Relaxed structures from a DFT study of these cases:
- Pt in place of one Ru atom in the top plane of the Ru(0001) surface
- Pt in place of one Ru atom 2.1 Å below the Ru(0001) surface
- Pt in place of one Ru atom 4.2 Å below the Ru(0001) surface

They can include metastable forms, forms that only their symmetry keeps from distorting, and reference structures, such as a clean host or a free molecule. Many lattices were held, and may come from another functional. Learned potentials proposed many of the starting structures, and made any amorphous part.

A slab (1 Pt and 53 Ru atoms), relaxed in rev-vdW-DF2 with the first 18 atoms held:
54
Lattice="8.127 0 0 -4.0635 7.0382 0 0 0 24.2" pbc="T T F"
Ru 0 1.564 5.5
Ru 2.709 1.564 5.5
Ru 5.418 1.564 5.5
Ru -1.355 3.91 5.5
Ru 1.354 3.91 5.5
Ru 4.064 3.91 5.5
Ru -2.709 6.256 5.5
Ru 0 6.256 5.5
Ru 2.709 6.256 5.5
Ru 1.355 0.782 7.637
Ru 4.064 0.782 7.637
Ru 6.772 0.782 7.637
Ru 0 3.128 7.637
Ru 2.709 3.128 7.637
Ru 5.418 3.128 7.637
Ru -1.355 5.474 7.637
Ru 1.355 5.474 7.637
Ru 4.064 5.474 7.637
Ru 0.001 1.563 9.762
Ru 2.708 1.563 9.762
Ru 5.418 1.565 9.757
Ru -1.355 3.909 9.757
Ru 1.354 3.909 9.756
Ru 4.064 3.909 9.757
Ru -2.709 6.257 9.762
Ru -0.001 6.256 9.755
Ru 2.71 6.256 9.756
Ru 1.355 0.782 11.93
Ru 4.066 0.779 11.921
Ru 6.77 0.779 11.921
Ru 0.001 3.131 11.921
Ru 2.708 3.131 11.921
Ru 5.418 3.128 11.922
Ru -1.351 5.473 11.921
Ru 1.354 5.474 11.923
Ru 4.06 5.473 11.921
Ru 5.418 1.565 14.04
Ru -1.355 3.909 14.04
Ru 4.064 3.909 14.04
Ru -0.002 1.565 14.057
Ru 2.712 1.565 14.056
Ru 1.354 3.908 14.06
Ru -2.709 6.252 14.056
Ru -0.001 6.256 14.06
Ru 2.71 6.256 14.06
Ru 1.355 0.781 16.111
Ru 4.051 0.753 16.118
Ru 6.786 0.752 16.118
Ru 0.032 3.13 16.119
Ru 2.678 3.13 16.118
Ru -1.336 5.499 16.118
Ru 1.355 5.473 16.108
Ru 4.045 5.499 16.118
Pt 5.418 3.127 16.243

A slab (1 Pt and 53 Ru atoms), relaxed in rev-vdW-DF2 with the first 18 atoms held:
54
Lattice="8.127 0 0 -4.0635 7.0382 0 0 0 24.2" pbc="T T F"
Ru 0 1.564 5.5
Ru 2.709 1.564 5.5
Ru 5.418 1.564 5.5
Ru -1.355 3.91 5.5
Ru 1.354 3.91 5.5
Ru 4.064 3.91 5.5
Ru -2.709 6.256 5.5
Ru 0 6.256 5.5
Ru 2.709 6.256 5.5
Ru 1.355 0.782 7.637
Ru 4.064 0.782 7.637
Ru 6.772 0.782 7.637
Ru 0 3.128 7.637
Ru 2.709 3.128 7.637
Ru 5.418 3.128 7.637
Ru -1.355 5.474 7.637
Ru 1.355 5.474 7.637
Ru 4.064 5.474 7.637
Ru 0.005 1.563 9.757
Ru 2.704 1.562 9.757
Ru 5.418 1.564 9.763
Ru -1.353 3.915 9.757
Ru 1.355 3.91 9.759
Ru 4.062 3.915 9.757
Ru -2.709 6.256 9.756
Ru -0.004 6.252 9.757
Ru 2.713 6.252 9.757
Ru 1.355 0.78 11.922
Ru 4.05 0.774 11.895
Ru 6.785 0.774 11.895
Ru 0.004 3.13 11.923
Ru 2.705 3.13 11.924
Ru 5.418 3.143 11.895
Ru -1.356 5.474 11.922
Ru 1.355 5.469 11.924
Ru 4.065 5.475 11.922
Pt 5.418 1.563 14.049
Ru 0.024 1.559 14.068
Ru 2.684 1.559 14.067
Ru -1.345 3.932 14.067
Ru 1.354 3.909 14.069
Ru 4.054 3.932 14.067
Ru -0.016 6.236 14.067
Ru 2.724 6.236 14.067
Ru -2.709 6.255 14.069
Ru 1.356 0.776 16.139
Ru 4.032 0.764 16.148
Ru 6.804 0.763 16.149
Ru 0.01 3.133 16.121
Ru 2.7 3.133 16.12
Ru 5.418 3.164 16.148
Ru -1.357 5.475 16.14
Ru 1.355 5.462 16.121
Ru 4.069 5.475 16.139

A slab (1 Pt and 53 Ru atoms), relaxed in rev-vdW-DF2 with the first 18 atoms held:
54
Lattice="8.127 0 0 -4.0635 7.0382 0 0 0 24.2" pbc="T T F"
Ru 0 1.564 5.5
Ru 2.709 1.564 5.5
Ru 5.418 1.564 5.5
Ru -1.355 3.91 5.5
Ru 1.354 3.91 5.5
Ru 4.064 3.91 5.5
Ru -2.709 6.256 5.5
Ru 0 6.256 5.5
Ru 2.709 6.256 5.5
Ru 1.355 0.782 7.637
Ru 4.064 0.782 7.637
Ru 6.772 0.782 7.637
Ru 0 3.128 7.637
Ru 2.709 3.128 7.637
Ru 5.418 3.128 7.637
Ru -1.355 5.474 7.637
Ru 1.355 5.474 7.637
Ru 4.064 5.474 7.637
Ru 2.709 1.549 9.743
Ru 1.343 3.917 9.742
Ru 4.076 3.917 9.743
Ru -0.002 1.563 9.755
Ru 5.42 1.563 9.756
Ru -1.354 3.911 9.753
Ru -2.708 6.255 9.753
Ru -0.001 6.255 9.753
Ru 2.709 6.258 9.755
Ru 1.341 0.753 11.927
Ru 4.079 0.753 11.927
Ru 6.773 0.782 11.927
Ru -0.031 3.129 11.926
Pt 2.71 3.128 11.913
Ru 5.45 3.129 11.927
Ru -1.354 5.473 11.931
Ru 1.338 5.5 11.926
Ru 4.082 5.5 11.926
Ru -0.001 1.563 14.065
Ru 2.71 1.554 14.085
Ru 5.42 1.563 14.065
Ru -1.354 3.911 14.071
Ru 1.346 3.915 14.085
Ru 4.073 3.915 14.085
Ru -2.707 6.255 14.071
Ru -0.001 6.255 14.071
Ru 2.71 6.257 14.065
Ru 1.358 0.782 16.126
Ru 4.063 0.782 16.126
Ru 6.774 0.781 16.12
Ru 0.003 3.129 16.126
Ru 2.71 3.128 16.13
Ru 5.418 3.129 16.126
Ru -1.353 5.473 16.125
Ru 1.355 5.472 16.126
Ru 4.065 5.472 16.126
